Relaxed crystal structures

CaCuO2 (P6122), relaxed in r2SCAN+U:
{"group": "P6_122", "cell": {"a": 3.922, "c": 24.156}, "sites": [["Ca", "6b", 0.3184, 0.6368, 0.25], ["Cu", "6a", -0.0215, 0, 0], ["O", "6a", 0.4779, 0, 0], ["O", "6b", -0.0131, -0.0262, 0.25]]}

CaCuO2 (C2), relaxed in r2SCAN+U:
{"group": "C2", "cell": {"a": 3.814, "b": 6.92, "c": 12.304, "beta": 90.26}, "sites": [["Ca", "2a", 0, 0, 0], ["Ca", "4c", 0.0058, 0.0014, 0.672], ["Cu", "2b", 0, 0.6617, 0.5], ["Cu", "4c", 0.0047, 0.6784, 0.8349], ["O", "2a", 0, 0.6757, 0], ["O", "2b", 0, 0.1069, 0.5], ["O", "4c", 0.0067, 0.676, 0.6694], ["O", "4c", 0.2368, 0.931, 0.1649]]}

CuCo3O5 (P3m1), relaxed in r2SCAN+U:
{"group": "P3m1", "cell": {"a": 2.892, "c": 12.727}, "sites": [["Cu", "1a", 0, 0, 0], ["O", "1a", 0, 0, 0.1448], ["O", "1a", 0, 0, 0.8542], ["Co", "1b", "1/3", "2/3", 0.2223], ["Co", "1b", "1/3", "2/3", 0.7795], ["O", "1c", "2/3", "1/3", 0.2891], ["O", "1c", "2/3", "1/3", 0.7035], ["Co", "1c", "2/3", "1/3", 0.5499], ["O", "1b", "1/3", "2/3", 0.493]]}

CuRh2O3 (P3m1), relaxed in r2SCAN+U:
{"group": "P3m1", "cell": {"a": 3.028, "c": 9.016}, "sites": [["Cu", "1a", 0, 0, 0], ["O", "1a", 0, 0, 0.2045], ["Rh", "1b", "1/3", "2/3", 0.3214], ["O", "1c", "2/3", "1/3", 0.4357], ["Rh", "1c", "2/3", "1/3", 0.6823], ["O", "1a", 0, 0, 0.7929]]}

CuCoO2 (R-3m), relaxed in r2SCAN+U:
{"group": "R-3m", "cell": {"a": 2.833, "c": 50.973}, "sites": [["Cu", "3a", 0, 0, 0], ["Cu", "6c", 0, 0, 0.2222], ["Co", "3b", 0, 0, 0.5], ["Co", "6c", 0, 0, 0.3889], ["O", "6c", 0, 0, 0.0364], ["O", "6c", 0, 0, 0.1858], ["O", "6c", 0, 0, 0.2586]]}

Cu2Co5O8 (P-3m1), relaxed in r2SCAN+U:
{"group": "P-3m1", "cell": {"a": 2.918, "c": 21.026}, "sites": [["Co", "1a", 0, 0, 0], ["O", "2d", "1/3", "2/3", 0.0449], ["Cu", "2d", "1/3", "2/3", 0.1329], ["O", "2d", "1/3", "2/3", 0.2209], ["Co", "2c", 0, 0, 0.2657], ["O", "2d", "2/3", "1/3", 0.3109], ["Co", "2d", "2/3", "1/3", 0.404], ["O", "2d", "1/3", "2/3", 0.4379]]}

Cu2Co5O8 (P2/m), relaxed in r2SCAN+U:
{"group": "P2/m", "cell": {"a": 5.066, "b": 2.929, "c": 21.061, "beta": 90.04}, "sites": [["Cu", "2m", 0.3332, 0, 0.8675], ["Cu", "2n", 0.1664, 0.5, 0.1327], ["Co", "1a", 0, 0, 0], ["Co", "1e", 0.5, 0.5, 0], ["Co", "2m", 0.0007, 0, 0.2654], ["Co", "2m", 0.3695, 0, 0.4022], ["Co", "2n", 0.1535, 0.5, 0.5953], ["Co", "2n", 0.4974, 0.5, 0.7349], ["O", "2m", 0.322, 0, 0.5584], ["O", "2m", 0.3328, 0, 0.7797], ["O", "2m", 0.3336, 0, 0.9553], ["O", "2m", 0.336, 0, 0.3105], ["O", "2n", 0.1663, 0.5, 0.0448], ["O", "2n", 0.1652, 0.5, 0.6895], ["O", "2n", 0.1673, 0.5, 0.2205], ["O", "2n", 0.1905, 0.5, 0.4308]]}

CuFeO2 (I213), relaxed in HSE06:
{"group": "I2_13", "cell": {"a": 9.302}, "sites": [["Fe", "12b", 0.001, 0, 0.25], ["Cu", "12b", 0.4057, 0, 0.25], ["O", "24c", 0.124, -0.0997, 0.1207]]}
